Relaxed structures: GeI2 on Mo0.75W0.25Se2

In the stack, the two sheets are strained by up to about 3% to share a cell.

The stack (Ge9I18Mo12Se32W4), relaxed in r2SCAN+rVV10:
75
Lattice="12.959 0 0 -6.4795 11.2228 0 0 0 24.4703" pbc="T T F"
Se -0.002 1.869 6.979
Se 3.236 1.868 6.969
Se 6.481 1.867 6.965
Se 9.723 1.869 6.976
Se -1.619 4.677 6.98
Se 1.616 4.678 6.977
Se 4.858 4.68 6.963
Se 8.103 4.679 6.971
Se -3.239 7.483 6.982
Se 0 7.482 6.984
Se 3.238 7.485 6.978
Se 6.48 7.486 6.976
Se -4.862 10.286 6.978
Se -1.621 10.284 6.977
Se 1.622 10.285 6.976
Se 4.86 10.288 6.981
Mo 4.859 2.81 8.642
Mo -1.62 2.81 8.666
W 1.62 2.806 8.659
W 8.099 2.806 8.65
Mo -3.236 5.609 8.665
Mo -0.004 5.609 8.669
Mo 3.244 5.609 8.656
Mo 6.475 5.609 8.65
Mo -4.86 8.422 8.666
W -1.619 8.417 8.67
Mo 1.62 8.422 8.668
W 4.86 8.417 8.665
Mo -6.475 11.22 8.667
Mo -3.244 11.221 8.659
Mo 0.004 11.22 8.656
Mo 3.236 11.221 8.664
Se 3.249 1.875 10.334
Se 6.474 1.876 10.326
Se 9.712 1.873 10.346
Se 1.628 4.674 10.347
Se 4.863 4.67 10.328
Se 8.091 4.673 10.336
Se 6.479 7.473 10.346
Se -1.619 10.296 10.347
Se 0.003 1.871 10.353
Se -1.623 4.675 10.358
Se -3.243 7.48 10.356
Se 0.001 7.482 10.36
Se 3.242 7.476 10.35
Se -4.857 10.29 10.355
Se 1.617 10.293 10.353
Se 4.859 10.288 10.356
I 2.459 1.411 14.016
I 6.796 1.408 14.024
I 11.114 1.415 14.005
I 0.304 5.161 14.006
I 4.625 5.168 14.024
I 8.96 5.164 14.013
I -1.85 8.891 14.006
I 2.47 8.899 14.005
I 6.789 8.904 14.005
Ge 0.303 0.168 15.721
Ge 4.629 0.163 15.727
Ge 8.957 0.166 15.723
Ge -1.848 3.915 15.724
Ge 2.461 3.919 15.727
Ge 6.797 3.918 15.73
Ge -4.008 7.647 15.723
Ge 0.31 7.646 15.722
Ge 4.628 7.657 15.722
I 0.31 2.666 17.434
I 4.63 2.665 17.432
I 8.949 2.665 17.434
I -1.85 6.405 17.434
I 2.47 6.404 17.434
I 6.79 6.403 17.434
I -4.009 10.145 17.434
I 0.31 10.145 17.433
I 4.629 10.145 17.438
